Relaxed surfaces of Ni9Co (Cmc21)

Miller indices refer to the conventional cell with roughly a = 2.4 Å, b = 8.1 Å, c = 21.4 Å. A slab's termination, or an adsorbate's site, needn't be the most stable one. Unless it was free, the lattice is the bulk crystal's, which may come from another functional.

A (010) slab (4 Co and 36 Ni atoms, net moment 32.1 μB), relaxed in RPBE with the first 21 atoms held:
40
Lattice="2.5005 0 0 0 21.7826 0 0 0 21.9046" pbc="T T F"
Ni 0 5.447 5.91
Ni 1.25 3.251 6.145
Ni 1.25 7.629 6.137
Ni 0 1.082 6.52
Ni 0 9.811 6.499
Ni 1.25 11.969 6.872
Ni 1.25 20.711 6.893
Ni 0 14.133 7.257
Ni 0 18.527 7.27
Ni 1.25 16.35 7.639
Ni 0 4.268 8.012
Co 0 6.632 8.005
Ni 1.25 2.144 8.388
Ni 1.25 8.742 8.373
Ni 0 10.893 8.74
Ni 0 0.002 8.762
Ni 1.25 13.035 9.114
Ni 1.25 19.634 9.129
Ni 0 15.159 9.49
Co 0 17.523 9.496
Ni 1.25 5.457 9.909
Ni 0 3.252 10.268
Ni 0 7.628 10.263
Ni 1.25 1.087 10.65
Ni 1.25 9.799 10.63
Ni 0 11.958 10.998
Ni 0 20.706 11.018
Ni 1.25 14.13 11.372
Ni 1.25 18.528 11.385
Ni 0 16.342 11.733
Ni 1.25 4.263 12.142
Co 1.25 6.617 12.107
Ni 0 2.139 12.525
Ni 0 8.735 12.514
Ni 1.25 0 12.883
Ni 1.25 10.88 12.866
Ni 0 13.014 13.235
Ni 0 19.641 13.263
Ni 1.25 15.121 13.581
Co 1.25 17.523 13.55

A (010) slab with H added as an adsorbate (8 Co, 1 H and 72 Ni atoms, net moment 64.2 μB), relaxed in RPBE with the first 42 atoms held:
81
Lattice="5.001 0 0 0 21.7826 0 0 0 21.9046" pbc="T T F"
Ni 0 5.447 5.91
Ni 2.501 5.447 5.91
Ni 1.25 3.251 6.145
Ni 3.751 3.251 6.145
Ni 1.25 7.629 6.137
Ni 3.751 7.629 6.137
Ni 0 1.082 6.52
Ni 2.501 1.082 6.52
Ni 0 9.811 6.499
Ni 2.501 9.811 6.499
Ni 1.25 11.969 6.872
Ni 3.751 11.969 6.872
Ni 1.25 20.711 6.893
Ni 3.751 20.711 6.893
Ni 0 14.133 7.257
Ni 2.501 14.133 7.257
Ni 0 18.527 7.27
Ni 2.501 18.527 7.27
Ni 1.25 16.35 7.639
Ni 3.751 16.35 7.639
Ni 0 4.268 8.012
Ni 2.501 4.268 8.012
Co 0 6.632 8.005
Co 2.501 6.632 8.005
Ni 1.25 2.144 8.388
Ni 3.751 2.144 8.388
Ni 1.25 8.742 8.373
Ni 3.751 8.742 8.373
Ni 0 10.893 8.74
Ni 2.501 10.893 8.74
Ni 0 0.002 8.762
Ni 2.501 0.002 8.762
Ni 1.25 13.035 9.114
Ni 3.751 13.035 9.114
Ni 1.25 19.634 9.129
Ni 3.751 19.634 9.129
Ni 0 15.159 9.49
Ni 2.501 15.159 9.49
Co 0 17.523 9.496
Co 2.501 17.523 9.496
Ni 1.25 5.457 9.909
Ni 3.751 5.457 9.909
Ni 0 3.251 10.267
Ni 2.501 3.251 10.267
Ni 0 7.637 10.267
Ni 2.501 7.628 10.262
Ni 1.25 1.086 10.649
Ni 3.751 1.086 10.649
Ni 1.252 9.801 10.626
Ni 3.749 9.801 10.626
Ni 2.501 11.95 11.005
Ni 0 11.958 10.995
Ni 0 20.705 11.017
Ni 2.501 20.705 11.017
Ni 1.251 14.127 11.369
Ni 3.75 14.127 11.369
Ni 1.25 18.528 11.385
Ni 3.751 18.528 11.385
Ni 0 16.344 11.731
Ni 2.501 16.345 11.73
Ni 1.251 4.259 12.14
Ni 3.75 4.259 12.14
Co 1.248 6.611 12.102
Co 3.753 6.611 12.102
Ni 0 2.138 12.522
Ni 2.501 2.138 12.523
Ni 0 8.721 12.54
Ni 2.501 8.716 12.497
Ni 1.25 0 12.881
Ni 3.751 0 12.881
Ni 1.258 10.878 12.892
Ni 3.743 10.878 12.892
Ni 0 13.033 13.23
Ni 2.501 13.02 13.228
Ni 0 19.642 13.261
Ni 2.501 19.642 13.262
Co 1.25 17.525 13.55
Co 3.751 17.525 13.55
Ni 1.252 15.126 13.577
Ni 3.749 15.126 13.577
H 0 10.015 13.676

A (010) slab with H added as an adsorbate (8 Co, 1 H and 72 Ni atoms, net moment 64.3 μB), relaxed in RPBE with the first 42 atoms held:
81
Lattice="5.001 0 0 0 21.7826 0 0 0 21.9046" pbc="T T F"
Ni 0 5.447 5.91
Ni 2.501 5.447 5.91
Ni 1.25 3.251 6.145
Ni 3.751 3.251 6.145
Ni 1.25 7.629 6.137
Ni 3.751 7.629 6.137
Ni 0 1.082 6.52
Ni 2.501 1.082 6.52
Ni 0 9.811 6.499
Ni 2.501 9.811 6.499
Ni 1.25 11.969 6.872
Ni 3.751 11.969 6.872
Ni 1.25 20.711 6.893
Ni 3.751 20.711 6.893
Ni 0 14.133 7.257
Ni 2.501 14.133 7.257
Ni 0 18.527 7.27
Ni 2.501 18.527 7.27
Ni 1.25 16.35 7.639
Ni 3.751 16.35 7.639
Ni 0 4.268 8.012
Ni 2.501 4.268 8.012
Co 0 6.632 8.005
Co 2.501 6.632 8.005
Ni 1.25 2.144 8.388
Ni 3.751 2.144 8.388
Ni 1.25 8.742 8.373
Ni 3.751 8.742 8.373
Ni 0 10.893 8.74
Ni 2.501 10.893 8.74
Ni 0 0.002 8.762
Ni 2.501 0.002 8.762
Ni 1.25 13.035 9.114
Ni 3.751 13.035 9.114
Ni 1.25 19.634 9.129
Ni 3.751 19.634 9.129
Ni 0 15.159 9.49
Ni 2.501 15.159 9.49
Co 0 17.523 9.496
Co 2.501 17.523 9.496
Ni 1.25 5.457 9.909
Ni 3.751 5.457 9.909
Ni 0 3.254 10.268
Ni 2.501 3.255 10.267
Ni 0 7.628 10.263
Ni 2.501 7.628 10.263
Ni 1.25 1.089 10.647
Ni 3.751 1.089 10.647
Ni 1.25 9.799 10.629
Ni 3.751 9.799 10.629
Ni 0 11.959 10.997
Ni 2.501 11.959 10.996
Ni 0 20.697 11.028
Ni 2.501 20.706 11.013
Ni 1.25 14.131 11.367
Ni 3.751 14.131 11.367
Ni 1.253 18.524 11.382
Ni 3.748 18.524 11.382
Ni 0 16.343 11.731
Ni 2.501 16.353 11.744
Ni 1.25 4.267 12.139
Ni 3.751 4.267 12.139
Co 1.25 6.619 12.106
Co 3.751 6.619 12.106
Ni 0 2.146 12.522
Ni 2.501 2.147 12.521
Ni 0 8.736 12.513
Ni 2.501 8.735 12.513
Ni 1.251 0.013 12.875
Ni 3.75 0.013 12.875
Ni 1.25 10.879 12.863
Ni 3.751 10.879 12.863
Ni 0 13.015 13.23
Ni 2.501 13.013 13.23
Ni 2.501 19.658 13.241
Ni 0 19.663 13.291
Ni 1.251 15.118 13.57
Ni 3.75 15.118 13.57
Co 1.257 17.53 13.568
Co 3.744 17.53 13.568
H 0 18.403 14.449

A (010) slab with OH added as an adsorbate (8 Co, 1 H, 72 Ni and 1 O atoms, net moment 64.7 μB), relaxed in RPBE with the first 42 atoms held:
82
Lattice="5.001 0 0 0 21.7826 0 0 0 21.9046" pbc="T T F"
Ni 0 5.447 5.91
Ni 2.501 5.447 5.91
Ni 1.25 3.251 6.145
Ni 3.751 3.251 6.145
Ni 1.25 7.629 6.137
Ni 3.751 7.629 6.137
Ni 0 1.082 6.52
Ni 2.501 1.082 6.52
Ni 0 9.811 6.499
Ni 2.501 9.811 6.499
Ni 1.25 11.969 6.872
Ni 3.751 11.969 6.872
Ni 1.25 20.711 6.893
Ni 3.751 20.711 6.893
Ni 0 14.133 7.257
Ni 2.501 14.133 7.257
Ni 0 18.527 7.27
Ni 2.501 18.527 7.27
Ni 1.25 16.35 7.639
Ni 3.751 16.35 7.639
Ni 0 4.268 8.012
Ni 2.501 4.268 8.012
Co 0 6.632 8.005
Co 2.501 6.632 8.005
Ni 1.25 2.144 8.388
Ni 3.751 2.144 8.388
Ni 1.25 8.742 8.373
Ni 3.751 8.742 8.373
Ni 0 10.893 8.74
Ni 2.501 10.893 8.74
Ni 0 0.002 8.762
Ni 2.501 0.002 8.762
Ni 1.25 13.035 9.114
Ni 3.751 13.035 9.114
Ni 1.25 19.634 9.129
Ni 3.751 19.634 9.129
Ni 0 15.159 9.49
Ni 2.501 15.159 9.49
Co 0 17.523 9.496
Co 2.501 17.523 9.496
Ni 1.25 5.457 9.909
Ni 3.751 5.457 9.909
Ni 0 3.256 10.267
Ni 2.501 3.256 10.267
Ni 0 7.626 10.262
Ni 2.501 7.626 10.262
Ni 1.251 1.093 10.643
Ni 3.75 1.093 10.643
Ni 1.25 9.795 10.628
Ni 3.751 9.795 10.628
Ni 0 11.953 10.992
Ni 2.501 11.953 10.992
Ni 0 20.703 11.004
Ni 2.501 20.703 11.013
Ni 1.25 14.129 11.361
Ni 3.751 14.129 11.361
Ni 1.251 18.506 11.406
Ni 3.75 18.506 11.406
Ni 0 16.352 11.758
Ni 2.501 16.37 11.773
Ni 1.25 4.271 12.139
Ni 3.751 4.271 12.139
Co 1.25 6.619 12.107
Co 3.751 6.619 12.107
Ni 0 2.152 12.519
Ni 2.501 2.154 12.519
Ni 0 8.731 12.513
Ni 2.501 8.73 12.513
Ni 1.254 0.025 12.872
Ni 3.747 0.025 12.872
Ni 1.25 10.871 12.861
Ni 3.751 10.871 12.861
Ni 0 13.002 13.225
Ni 2.501 12.992 13.224
Ni 0 19.708 13.208
Ni 2.501 19.67 13.236
Ni 1.26 15.091 13.545
Ni 3.741 15.091 13.545
Co 1.278 17.546 13.662
Co 3.723 17.546 13.662
O 0 17.579 15.17
H 0 18.381 15.721

A (010) slab with OH added as an adsorbate (8 Co, 1 H, 72 Ni and 1 O atoms, net moment 64.7 μB), relaxed in RPBE with the first 42 atoms held:
82
Lattice="5.001 0 0 0 21.7826 0 0 0 21.9046" pbc="T T F"
Ni 0 5.447 5.91
Ni 2.501 5.447 5.91
Ni 1.25 3.251 6.145
Ni 3.751 3.251 6.145
Ni 1.25 7.629 6.137
Ni 3.751 7.629 6.137
Ni 0 1.082 6.52
Ni 2.501 1.082 6.52
Ni 0 9.811 6.499
Ni 2.501 9.811 6.499
Ni 1.25 11.969 6.872
Ni 3.751 11.969 6.872
Ni 1.25 20.711 6.893
Ni 3.751 20.711 6.893
Ni 0 14.133 7.257
Ni 2.501 14.133 7.257
Ni 0 18.527 7.27
Ni 2.501 18.527 7.27
Ni 1.25 16.35 7.639
Ni 3.751 16.35 7.639
Ni 0 4.268 8.012
Ni 2.501 4.268 8.012
Co 0 6.632 8.005
Co 2.501 6.632 8.005
Ni 1.25 2.144 8.388
Ni 3.751 2.144 8.388
Ni 1.25 8.742 8.373
Ni 3.751 8.742 8.373
Ni 0 10.893 8.74
Ni 2.501 10.893 8.74
Ni 0 0.002 8.762
Ni 2.501 0.002 8.762
Ni 1.25 13.035 9.114
Ni 3.751 13.035 9.114
Ni 1.25 19.634 9.129
Ni 3.751 19.634 9.129
Ni 0 15.159 9.49
Ni 2.501 15.159 9.49
Co 0 17.523 9.496
Co 2.501 17.523 9.496
Ni 1.25 5.457 9.909
Ni 3.751 5.457 9.909
Ni 0 3.256 10.266
Ni 2.501 3.258 10.265
Ni 0 7.628 10.262
Ni 2.501 7.628 10.262
Ni 1.248 1.092 10.642
Ni 3.753 1.092 10.642
Ni 1.25 9.798 10.629
Ni 3.751 9.798 10.629
Ni 0 11.956 10.996
Ni 2.501 11.956 10.995
Ni 2.501 20.712 10.999
Ni 0 20.687 11.051
Ni 1.249 14.128 11.362
Ni 3.752 14.128 11.362
Ni 1.251 18.515 11.397
Ni 3.75 18.515 11.397
Ni 0 16.351 11.747
Ni 2.501 16.351 11.732
Ni 1.25 4.276 12.137
Ni 3.751 4.276 12.137
Co 1.25 6.625 12.107
Co 3.751 6.625 12.107
Ni 0 2.16 12.518
Ni 2.501 2.158 12.517
Ni 0 8.737 12.514
Ni 2.501 8.736 12.514
Ni 1.252 0.037 12.87
Ni 3.749 0.037 12.87
Ni 1.25 10.877 12.863
Ni 3.751 10.877 12.863
Ni 0 13.012 13.229
Ni 2.501 13.005 13.229
Ni 2.501 19.713 13.196
Ni 0 19.696 13.32
Ni 1.258 15.107 13.557
Ni 3.743 15.107 13.557
Co 1.322 17.51 13.618
Co 3.679 17.51 13.618
O 0 18.34 14.873
H 0 18.548 15.821

A (010) slab with OH added as an adsorbate (8 Co, 1 H, 72 Ni and 1 O atoms, net moment 64.8 μB), relaxed in RPBE with the first 42 atoms held:
82
Lattice="5.001 0 0 0 21.7826 0 0 0 21.9046" pbc="T T F"
Ni 0 5.447 5.91
Ni 2.501 5.447 5.91
Ni 1.25 3.251 6.145
Ni 3.751 3.251 6.145
Ni 1.25 7.629 6.137
Ni 3.751 7.629 6.137
Ni 0 1.082 6.52
Ni 2.501 1.082 6.52
Ni 0 9.811 6.499
Ni 2.501 9.811 6.499
Ni 1.25 11.969 6.872
Ni 3.751 11.969 6.872
Ni 1.25 20.711 6.893
Ni 3.751 20.711 6.893
Ni 0 14.133 7.257
Ni 2.501 14.133 7.257
Ni 0 18.527 7.27
Ni 2.501 18.527 7.27
Ni 1.25 16.35 7.639
Ni 3.751 16.35 7.639
Ni 0 4.268 8.012
Ni 2.501 4.268 8.012
Co 0 6.632 8.005
Co 2.501 6.632 8.005
Ni 1.25 2.144 8.388
Ni 3.751 2.144 8.388
Ni 1.25 8.742 8.373
Ni 3.751 8.742 8.373
Ni 0 10.893 8.74
Ni 2.501 10.893 8.74
Ni 0 0.002 8.762
Ni 2.501 0.002 8.762
Ni 1.25 13.035 9.114
Ni 3.751 13.035 9.114
Ni 1.25 19.634 9.129
Ni 3.751 19.634 9.129
Ni 0 15.159 9.49
Ni 2.501 15.159 9.49
Co 0 17.523 9.496
Co 2.501 17.523 9.496
Ni 1.25 5.457 9.909
Ni 3.751 5.457 9.909
Ni 2.5 3.254 10.267
Ni 5 3.254 10.267
Ni 0.001 7.627 10.262
Ni 2.502 7.627 10.262
Ni 1.249 1.089 10.647
Ni 3.75 1.088 10.648
Ni 1.251 9.798 10.628
Ni 3.752 9.797 10.628
Ni 0.004 11.961 10.994
Ni 2.499 11.96 10.994
Ni 0.001 20.706 11.015
Ni 2.498 20.706 11.014
Ni 3.752 14.126 11.348
Ni 1.252 14.153 11.411
Ni 1.25 18.521 11.403
Ni 3.75 18.533 11.369
Ni 0.015 16.349 11.744
Ni 2.489 16.346 11.743
Ni 1.248 4.264 12.14
Ni 3.749 4.264 12.14
Co 1.252 6.615 12.105
Co 3.753 6.617 12.106
Ni 2.498 2.143 12.522
Ni 4.999 2.143 12.522
Ni 0.002 8.731 12.511
Ni 2.502 8.732 12.511
Ni 1.248 0.009 12.879
Ni 3.748 0.003 12.88
Ni 1.253 10.87 12.862
Ni 3.753 10.876 12.861
Ni 0.003 12.996 13.225
Ni 2.505 13 13.223
Ni 2.492 19.648 13.253
Ni 4.998 19.654 13.253
Ni 3.762 15.1 13.514
Co 3.749 17.554 13.501
Ni 1.258 15.088 13.704
Co 1.233 17.55 13.674
O 1.356 16.343 15.218
H 0.546 16.319 15.758
